Relaxed structures from a DFT study of Mg on Al's site at the threading mixed (a+c) dislocation in AlN (P63mc)

They can include metastable forms and reference structures, such as a clean host or a free molecule. Learned potentials proposed many of the starting structures, and made any amorphous part.

The defect in the dipole's cell (Al335MgN336, charge -1), relaxed in r2SCAN:
672
Lattice="18.421 -18.8895 1.8583 18.7425 18.8895 -2.6399 0 0 9.9566" pbc="T T T"
N 16.716 11.744 -1.472
N 22.895 11.658 -1.547
Al 27.49 7.233 -1.405
N 19.834 11.7 -1.426
Al 25.939 9.853 -1.268
N 21.56 14.378 -1.28
N 15.325 14.506 -1.336
Al 13.504 9.95 -1.152
N 18.476 14.422 -1.24
Al 24.435 7.209 -1.08
Al 26.069 4.58 -1.044
Al 15.113 7.208 -0.998
Al 22.875 9.874 -1
Al 24.462 12.52 -1.019
N 20.386 17.1 -0.975
N 17.303 17.158 -0.967
Al 18.26 7.218 -0.884
Al 21.367 7.204 -0.91
Al 16.656 9.926 -0.942
Al 19.786 9.898 -0.892
Al 15.145 12.663 -0.932
Al 27.885 2.029 -0.775
Al 16.835 4.517 -0.796
Al 19.958 4.52 -0.768
Al 23.036 4.521 -0.842
Al 18.299 12.604 -0.793
Al 21.405 12.571 -0.822
Al 31.393 1.264 -0.69
Al 24.843 1.851 -0.676
Al 34.488 0.993 -0.647
Al 18.681 1.82 -0.577
Al 21.767 1.819 -0.602
Al 16.947 15.334 -0.599
Al 20.067 15.285 -0.575
Al 29.583 -0.496 -0.546
Al 23.591 -0.881 -0.385
Al 26.669 -0.808 -0.398
N 31.876 4.68 -0.293
Al 18.893 18.009 -0.276
Al 9.439 0.452 -0.073
Al 33.416 3.709 -0.093
N 7.095 4.412 -0.014
N 30.492 -4.234 0.146
Al 28.698 -3.471 0.145
Al 6.549 0.775 0.054
Al 3.491 0.865 0.061
Al 27.205 -6.243 0.177
Al 13.181 -3.684 0.239
N 28.992 4.633 0.337
N 8.836 7.094 0.305
Al 5.429 3.536 0.388
N 10.378 4.267 0.485
N 27.444 7.246 0.475
N 10.407 9.905 0.455
Al 30.395 -6.105 0.555
N 8.72 -4.67 0.636
Al 8.62 3.434 0.603
N 25.901 9.879 0.617
Al 11.77 -6.377 0.714
Al 30.562 3.846 0.741
Al 7.197 6.207 0.702
N 11.968 7.113 0.656
N 7.174 -7.278 0.793
N 26.055 4.559 0.836
N 24.416 7.211 0.807
N 13.527 9.938 0.765
N 32.633 -1.579 0.904
Al 29.023 6.391 0.893
N 15.13 7.191 0.915
N 22.852 9.889 0.892
N 24.414 12.558 0.869
Al 10.259 -9.024 0.981
Al 10.275 -3.881 1.005
Al 32.166 -3.436 1.049
N 13.679 4.41 0.967
Al 10.366 6.127 1.046
N 18.27 7.21 1.02
N 21.366 7.202 0.985
Al 27.475 9.002 1.044
N 16.667 9.928 0.966
N 19.781 9.906 1.008
N 15.16 12.675 0.978
N 27.928 1.953 1.109
N 16.855 4.495 1.112
N 19.974 4.507 1.132
N 23.043 4.51 1.05
N 18.289 12.622 1.11
N 21.375 12.597 1.074
Al 8.746 -6.419 1.206
N 5.822 -4.578 1.167
N 31.401 1.413 1.207
N 24.862 1.827 1.222
Al 11.94 8.977 1.198
N 29.55 -0.538 1.332
N 34.49 1.039 1.258
N 12.5 1.61 1.331
N 15.605 1.762 1.317
N 18.7 1.801 1.325
N 21.786 1.804 1.298
Al 25.985 6.345 1.31
N 20.021 15.321 1.325
N 16.915 15.362 1.305
Al 27.627 3.743 1.393
Al 13.558 6.261 1.42
Al 24.409 8.984 1.373
Al 13.519 11.783 1.363
N 7.793 -1.972 1.499
N 20.521 -0.907 1.533
N 23.6 -0.898 1.514
N 26.657 -0.832 1.496
Al 12.16 3.441 1.542
Al 22.928 6.307 1.545
Al 15.076 9.026 1.462
Al 22.91 11.652 1.542
N 4.723 -1.838 1.605
N 11.318 -1.335 1.634
N 14.351 -0.996 1.638
N 17.438 -0.918 1.571
Al 34.249 -0.804 1.598
Al 24.615 3.634 1.64
Al 16.714 6.317 1.599
Al 19.838 6.314 1.636
Al 18.22 9.018 1.584
Al 21.331 8.991 1.555
Al 16.688 11.734 1.6
N 18.851 18.051 1.622
N 22.323 -14.389 1.711
N 19.208 -14.337 1.727
Al 7.383 -3.753 1.73
N 22.337 -3.618 1.732
Al 31.313 -0.518 1.734
Al 15.322 3.584 1.72
Al 19.826 11.69 1.652
Al 15.246 14.472 1.684
N 19.242 -3.614 1.757
N 25.46 -3.593 1.786
N 9.413 0.483 1.791
Al 18.451 3.615 1.777
Al 21.549 3.612 1.753
N 33.391 3.788 1.778
Al 18.439 14.397 1.823
Al 21.54 14.356 1.802
Al 18.835 -17.979 1.943
N 16.156 -14.266 1.885
N 20.933 -11.687 1.874
N 24.079 -11.738 1.932
N 22.549 -9.021 1.936
N 20.939 -6.317 1.878
N 24.062 -6.323 1.914
N 16.175 -3.634 1.868
N 6.557 0.814 1.944
Al 23.37 0.917 1.936
Al 26.464 0.995 1.87
Al 29.554 1.349 1.895
N 17.838 -11.643 1.975
N 19.431 -8.991 1.962
N 17.844 -6.308 1.965
Al 4.391 -3.647 1.981
N 28.618 -3.467 2.024
Al 14.127 0.835 2.013
N 3.508 0.894 1.96
Al 17.197 0.898 1.993
Al 20.282 0.907 1.975
Al 33.028 2.006 2.023
N 16.345 -8.979 2.135
N 25.693 -9.032 2.057
N 27.212 -6.27 2.086
N 13.155 -3.76 2.106
Al 17.27 17.12 2.102
Al 20.355 17.072 2.099
Al 20.73 -15.298 2.213
N 14.781 -6.342 2.19
Al 19.018 -1.802 2.211
Al 22.102 -1.8 2.182
Al 25.192 -1.766 2.187
Al 28.275 -1.628 2.19
Al 11.173 0.522 2.178
Al 17.664 -15.257 2.294
N 14.771 -11.606 2.252
Al 15.947 -1.824 2.286
Al 9.482 -1.482 2.332
Al 6.339 -1.021 2.279
Al 3.236 -0.927 2.334
N 5.45 3.569 2.295
Al 22.475 -12.618 2.426
Al 20.814 -4.507 2.378
Al 23.929 -4.498 2.395
Al 12.899 -1.97 2.398
Al 19.375 -12.581 2.452
Al 20.986 -9.903 2.514
N 13.27 -8.974 2.454
Al 19.408 -7.199 2.528
Al 22.509 -7.211 2.496
N 30.409 -6.172 2.472
Al 17.742 -4.506 2.457
Al 27.087 -4.42 2.536
N 8.631 3.433 2.492
N 30.424 3.724 2.514
Al 16.32 -12.536 2.645
Al 17.903 -9.879 2.622
Al 24.107 -9.93 2.557
Al 25.65 -7.196 2.598
N 11.719 -6.346 2.593
Al 8.188 1.592 2.649
N 7.221 6.22 2.611
N 11.729 -11.599 2.674
Al 16.348 -7.203 2.697
Al 14.721 -4.552 2.658
Al 5.106 1.74 2.655
Al 2.021 1.799 2.658
Al 27.249 -9.947 2.75
N 10.148 -3.667 2.775
Al 31.964 4.614 2.818
N 28.961 6.363 2.774
Al 14.844 -9.856 2.885
N 10.209 -8.998 2.862
Al 28.801 -7.127 2.858
N 27.427 8.98 2.928
Al 13.299 -12.487 3.046
Al 13.3 -7.211 3.016
Al 30.411 -4.319 3.041
N 32.16 -3.428 2.97
Al 7.097 4.373 3.048
N 10.42 6.122 2.969
N 8.691 -6.366 3.085
Al 11.707 -4.558 3.108
N 11.975 8.96 3.115
N 25.93 6.316 3.197
Al 11.791 -9.858 3.271
N 27.525 3.678 3.257
N 13.587 6.242 3.331
N 24.372 8.969 3.262
N 13.56 11.791 3.269
N 12.145 3.448 3.436
N 22.889 6.284 3.44
Al 8.806 7.087 3.366
N 15.099 9.019 3.371
N 22.895 11.658 3.432
Al 10.266 -7.252 3.455
N 34.216 -0.766 3.49
N 24.549 3.597 3.532
Al 29.098 4.616 3.456
N 16.713 6.301 3.504
N 19.816 6.297 3.536
N 18.221 9.015 3.487
N 21.314 8.985 3.451
Al 10.375 9.909 3.524
N 16.71 11.752 3.51
N 7.285 -3.669 3.596
N 31.288 -0.52 3.605
N 15.301 3.561 3.626
Al 10.425 4.301 3.571
Al 27.491 7.233 3.573
N 19.833 11.7 3.552
N 15.332 14.527 3.616
N 18.418 3.589 3.681
N 21.501 3.582 3.652
Al 11.951 7.132 3.717
Al 25.939 9.853 3.71
N 18.482 14.423 3.729
N 21.562 14.377 3.697
N 18.849 -17.947 3.845
Al 8.838 -4.629 3.753
N 23.318 0.882 3.837
N 26.413 0.96 3.771
N 29.516 1.319 3.783
Al 13.502 9.955 3.832
Al 7.221 -7.262 3.891
N 4.327 -3.602 3.873
Al 32.61 -1.673 3.949
N 14.1 0.799 3.908
N 17.16 0.864 3.893
N 20.236 0.874 3.876
N 33.018 2.051 3.901
Al 26.068 4.581 3.934
Al 24.435 7.21 3.899
Al 13.657 4.456 4.028
Al 15.113 7.21 3.98
Al 16.652 9.93 4.037
Al 22.875 9.874 3.978
Al 24.462 12.52 3.959
Al 15.133 12.673 4.048
N 20.387 17.101 4.001
N 17.304 17.166 4.01
N 20.746 -15.271 4.115
N 18.973 -1.836 4.11
N 22.057 -1.833 4.083
N 25.148 -1.8 4.089
N 28.23 -1.666 4.077
N 11.154 0.552 4.053
Al 23.035 4.522 4.136
Al 18.258 7.219 4.094
Al 21.366 7.205 4.068
Al 19.785 9.899 4.086
N 17.668 -15.226 4.189
N 15.905 -1.863 4.182
N 9.426 -1.382 4.235
N 6.283 -0.968 4.182
N 3.184 -0.881 4.234
Al 27.881 2.029 4.2
Al 16.835 4.518 4.182
Al 19.957 4.521 4.21
Al 18.3 12.605 4.185
Al 21.405 12.571 4.155
N 19.373 -12.562 4.349
N 22.485 -12.597 4.328
Al 5.833 -4.6 4.264
N 20.777 -4.53 4.278
N 23.897 -4.523 4.301
N 12.879 -2.025 4.277
Al 34.474 0.978 4.321
Al 31.385 1.254 4.28
Al 24.838 1.854 4.301
N 20.977 -9.896 4.414
N 19.379 -7.209 4.424
N 22.493 -7.222 4.399
N 17.696 -4.534 4.35
N 27.052 -4.463 4.434
Al 29.564 -0.496 4.445
Al 12.502 1.678 4.401
Al 15.59 1.794 4.391
Al 18.679 1.821 4.401
Al 21.765 1.82 4.376
Al 16.984 15.341 4.389
Al 20.074 15.285 4.402
N 16.305 -12.511 4.531
N 17.881 -9.871 4.514
N 24.112 -9.929 4.465
N 25.645 -7.217 4.51
N 14.658 -4.588 4.542
N 8.138 1.653 4.54
Al 17.36 -17.039 4.57
N 16.304 -7.215 4.586
Al 7.739 -2.046 4.597
Al 17.422 -0.894 4.649
Al 20.502 -0.889 4.611
Al 23.581 -0.879 4.594
Al 26.643 -0.796 4.582
N 1.979 1.842 4.557
N 5.065 1.786 4.555
N 27.268 -9.967 4.667
Al 4.69 -1.87 4.681
Al 11.288 -1.214 4.729
Al 14.338 -0.953 4.714
N 31.876 4.676 4.684
Al 18.901 18.013 4.703
Al 19.243 -14.373 4.809
Al 22.342 -14.419 4.785
N 14.805 -9.859 4.771
N 28.807 -7.165 4.77
Al 19.23 -3.596 4.836
Al 22.318 -3.601 4.808
N 13.257 -12.494 4.923
N 13.243 -7.237 4.9
N 30.263 -4.345 4.904
Al 25.433 -3.569 4.866
Al 9.438 0.452 4.906
Al 33.415 3.701 4.883
Al 16.213 -14.31 4.978
Al 20.948 -11.7 4.952
Al 24.075 -11.749 5.001
Al 19.444 -8.99 5.043
Al 22.546 -9.018 5.011
Al 17.851 -6.295 5.049
Al 20.933 -6.305 4.956
Al 24.046 -6.307 4.986
N 11.623 -4.637 4.977
Al 16.174 -3.608 4.953
Al 28.584 -3.47 5.044
Al 6.547 0.775 5.032
Al 3.488 0.865 5.039
N 7.094 4.411 4.964
Al 17.873 -11.659 5.062
Al 25.676 -9.028 5.124
N 11.744 -9.878 5.153
Al 16.374 -8.978 5.225
Al 27.185 -6.248 5.157
Al 13.18 -3.684 5.217
Al 14.828 -11.629 5.346
N 10.208 -7.282 5.334
Al 14.802 -6.322 5.284
N 28.997 4.63 5.317
N 8.834 7.091 5.284
Al 5.428 3.535 5.367
N 10.398 9.893 5.44
Al 13.315 -8.988 5.549
Al 30.339 -6.142 5.526
N 10.378 4.266 5.463
N 27.446 7.245 5.453
N 8.72 -4.67 5.614
Al 8.62 3.434 5.581
N 11.969 7.111 5.635
N 25.902 9.878 5.595
Al 11.77 -6.377 5.692
Al 30.567 3.834 5.72
Al 7.195 6.206 5.681
N 13.536 9.929 5.747
Al 11.79 -11.628 5.773
N 7.174 -7.278 5.772
N 26.054 4.561 5.814
N 24.416 7.211 5.785
N 24.416 12.558 5.847
N 32.648 -1.524 5.862
N 13.68 4.409 5.945
Al 29.026 6.389 5.871
N 15.132 7.188 5.893
N 16.668 9.928 5.944
N 22.853 9.888 5.87
Al 10.259 -9.025 5.959
Al 10.275 -3.881 5.983
N 23.042 4.511 6.029
Al 10.366 6.126 6.024
N 18.27 7.21 5.998
N 21.366 7.202 5.963
Al 27.476 9.001 6.022
N 19.782 9.905 5.986
N 15.163 12.691 5.957
N 5.823 -4.578 6.145
N 27.925 1.958 6.085
N 16.856 4.494 6.09
N 19.973 4.507 6.11
N 18.294 12.623 6.087
N 21.377 12.596 6.052
Al 8.746 -6.419 6.184
Al 32.404 -3.319 6.211
N 34.492 1.055 6.229
N 31.398 1.433 6.177
N 24.858 1.832 6.2
Al 11.942 8.977 6.173
N 29.549 -0.518 6.319
N 12.5 1.61 6.309
N 15.605 1.762 6.295
N 18.7 1.801 6.304
N 21.785 1.804 6.277
Al 25.985 6.346 6.289
Al 13.504 11.79 6.329
N 20.037 15.322 6.302
N 16.966 15.367 6.291
Al 27.627 3.747 6.368
Al 13.558 6.261 6.398
Al 15.079 9.024 6.44
Al 24.41 8.984 6.351
N 17.32 -16.996 6.466
N 7.793 -1.972 6.477
N 17.437 -0.919 6.55
N 20.519 -0.907 6.512
N 23.594 -0.896 6.493
N 26.638 -0.811 6.472
Al 12.16 3.441 6.521
Al 22.928 6.307 6.523
Al 21.332 8.991 6.533
Al 22.911 11.651 6.52
N 4.724 -1.837 6.582
N 11.317 -1.335 6.612
N 14.351 -0.996 6.617
Al 34.272 -0.775 6.587
Al 24.614 3.637 6.619
Al 16.715 6.316 6.578
Al 19.838 6.314 6.614
Al 18.22 9.018 6.562
Al 16.688 11.735 6.574
Al 19.829 11.688 6.63
N 18.867 18.056 6.6
N 22.321 -14.39 6.69
N 19.205 -14.34 6.705
Al 7.384 -3.753 6.708
N 19.239 -3.614 6.735
N 22.329 -3.618 6.712
Al 31.312 -0.493 6.718
Al 15.322 3.584 6.698
Al 21.549 3.613 6.731
Al 15.315 14.478 6.717
N 16.174 -3.635 6.847
N 25.435 -3.59 6.77
N 9.412 0.483 6.769
Al 18.451 3.615 6.756
N 33.391 3.794 6.756
Al 18.466 14.394 6.813
Al 21.55 14.355 6.781
Al 18.828 -17.982 6.92
N 16.153 -14.27 6.863
N 20.932 -11.688 6.852
N 24.079 -11.739 6.911
N 19.431 -8.992 6.94
N 22.548 -9.022 6.915
N 17.843 -6.309 6.944
N 20.937 -6.318 6.857
N 24.059 -6.324 6.893
N 28.515 -3.409 6.888
N 6.557 0.815 6.922
N 3.508 0.895 6.938
Al 23.369 0.919 6.914
Al 26.46 1.006 6.852
Al 29.552 1.365 6.877
N 17.837 -11.645 6.953
N 25.692 -9.031 7.036
Al 4.393 -3.647 6.959
Al 14.127 0.834 6.991
Al 17.197 0.898 6.972
Al 20.281 0.907 6.954
Al 33.028 2.014 7.005
N 16.345 -8.98 7.114
N 27.21 -6.26 7.068
N 13.154 -3.76 7.084
Al 28.258 -1.619 7.143
Al 17.293 17.126 7.087
Al 20.365 17.072 7.079
Al 20.729 -15.299 7.191
N 14.771 -11.608 7.231
N 14.781 -6.342 7.168
Al 19.017 -1.802 7.189
Al 22.099 -1.801 7.161
Al 25.188 -1.762 7.166
Al 11.172 0.522 7.156
Al 17.661 -15.262 7.271
Al 15.947 -1.824 7.265
Al 9.483 -1.483 7.311
Al 6.34 -1.021 7.257
Al 3.238 -0.926 7.312
N 5.45 3.57 7.274
Al 19.374 -12.583 7.43
Al 22.474 -12.618 7.404
N 13.271 -8.975 7.432
N 30.407 -6.251 7.413
Al 17.741 -4.506 7.435
Al 20.811 -4.508 7.357
Al 23.922 -4.499 7.377
Al 12.898 -1.97 7.377
Al 20.985 -9.903 7.492
Al 24.107 -9.929 7.535
Al 19.407 -7.2 7.506
Al 22.508 -7.212 7.474
Al 27.096 -4.397 7.504
N 8.631 3.434 7.47
N 30.423 3.724 7.496
Al 16.32 -12.538 7.623
Al 17.903 -9.88 7.601
Al 25.653 -7.192 7.575
N 11.719 -6.346 7.571
Al 14.721 -4.553 7.636
Al 8.188 1.593 7.627
Al 5.106 1.741 7.634
Al 2.022 1.801 7.636
N 7.223 6.223 7.591
N 11.73 -11.6 7.652
Al 27.246 -9.951 7.732
Al 16.347 -7.204 7.675
N 10.209 -8.999 7.84
Al 28.815 -7.128 7.833
N 10.149 -3.667 7.753
Al 31.963 4.617 7.797
N 28.961 6.364 7.752
Al 14.843 -9.858 7.863
N 10.42 6.124 7.947
N 27.427 8.98 7.906
Al 13.299 -12.491 8.023
Al 13.3 -7.212 7.994
Mg 30.381 -4.227 7.962
N 32.35 -3.31 8.033
Al 7.098 4.375 8.027
N 8.692 -6.366 8.063
Al 11.707 -4.558 8.086
N 11.978 8.96 8.092
Al 11.792 -9.859 8.25
N 27.525 3.676 8.234
N 25.93 6.315 8.175
N 24.373 8.969 8.24
N 13.587 6.242 8.309
Al 8.809 7.091 8.345
N 13.566 11.786 8.256
Al 10.266 -7.253 8.433
N 12.144 3.448 8.414
Al 29.096 4.617 8.433
N 22.889 6.283 8.418
N 15.102 9.016 8.351
N 21.315 8.984 8.429
N 34.255 -0.732 8.477
N 24.551 3.596 8.511
Al 10.425 4.302 8.549
N 16.714 6.3 8.483
N 19.817 6.296 8.514
N 18.223 9.013 8.466
Al 10.387 9.922 8.497
N 7.287 -3.669 8.574
N 31.317 -0.502 8.584
N 15.302 3.561 8.605
N 21.502 3.581 8.631
Al 8.839 -4.629 8.731
N 18.418 3.588 8.66
Al 11.951 7.133 8.694
N 18.849 -17.944 8.822
N 23.322 0.881 8.816
N 26.421 0.957 8.755
N 29.524 1.324 8.766
Al 7.222 -7.262 8.869
N 4.332 -3.602 8.85
N 14.101 0.799 8.886
N 17.161 0.864 8.871
N 20.238 0.873 8.855
N 33.025 2.061 8.885
Al 32.664 -1.629 8.958
N 11.155 0.551 9.031
Al 13.657 4.456 9.006
N 20.747 -15.27 9.094
N 18.977 -1.836 9.088
N 22.064 -1.833 9.063
N 25.165 -1.8 9.069
N 28.262 -1.683 9.054
N 17.669 -15.221 9.166
Al 5.837 -4.601 9.243
N 15.906 -1.863 9.161
N 9.428 -1.382 9.213
N 6.286 -0.968 9.16
N 3.19 -0.88 9.212
N 19.374 -12.56 9.327
N 22.486 -12.596 9.307
N 17.699 -4.534 9.329
N 20.785 -4.529 9.257
N 23.921 -4.52 9.284
N 12.88 -2.025 9.256
N 20.979 -9.895 9.392
N 24.116 -9.926 9.443
N 19.382 -7.208 9.402
N 22.498 -7.219 9.378
N 27.14 -4.441 9.437
Al 12.502 1.678 9.379
Al 15.59 1.794 9.369
Al 17.363 -17.032 9.548
N 16.305 -12.509 9.509
N 17.882 -9.87 9.493
N 25.659 -7.207 9.489
N 14.659 -4.588 9.52
N 8.139 1.654 9.518
N 1.984 1.844 9.535
N 5.068 1.787 9.533
N 27.273 -9.958 9.649
N 16.305 -7.215 9.564
Al 7.741 -2.046 9.576
Al 17.424 -0.894 9.627
Al 20.507 -0.89 9.589
N 14.805 -9.859 9.749
Al 4.695 -1.871 9.66
Al 11.289 -1.214 9.707
Al 14.339 -0.953 9.692
Al 19.244 -14.372 9.787
Al 22.343 -14.418 9.764
N 28.843 -7.131 9.762
Al 19.234 -3.596 9.814
Al 22.33 -3.6 9.786
Al 25.47 -3.567 9.838
N 13.257 -12.493 9.901
Al 20.948 -11.699 9.931
N 13.243 -7.237 9.878
Al 20.936 -6.304 9.934
Al 16.176 -3.608 9.932
Al 16.213 -14.308 9.957
Al 17.873 -11.658 10.04
Al 24.076 -11.747 9.98
Al 19.445 -8.989 10.022
Al 22.547 -9.016 9.989
Al 17.852 -6.295 10.027
Al 24.054 -6.305 9.965
N 11.623 -4.637 9.955
N 11.744 -9.878 10.131
Al 25.679 -9.023 10.103
Al 16.374 -8.977 10.203
Al 14.828 -11.628 10.324
N 10.208 -7.281 10.313
Al 14.803 -6.322 10.262
Al 13.315 -8.987 10.527
Al 11.79 -11.627 10.751
N 17.329 -16.987 11.446
